Relaxed structures from a DFT study of TiBr2 (P-3m1)

They can include metastable forms and reference structures, such as a clean host or a free molecule. Learned potentials proposed many of the starting structures, and made any amorphous part.

A crystal (2 Br and 1 Ti atoms), relaxed in rev-vdW-DF2:
3
Lattice="3.4851 0 0 -1.7426 3.0182 0 0 0 6.6597" pbc="T T T"
Ti 0 0 0
Br 0 2.012 1.681
Br 1.743 1.006 4.979
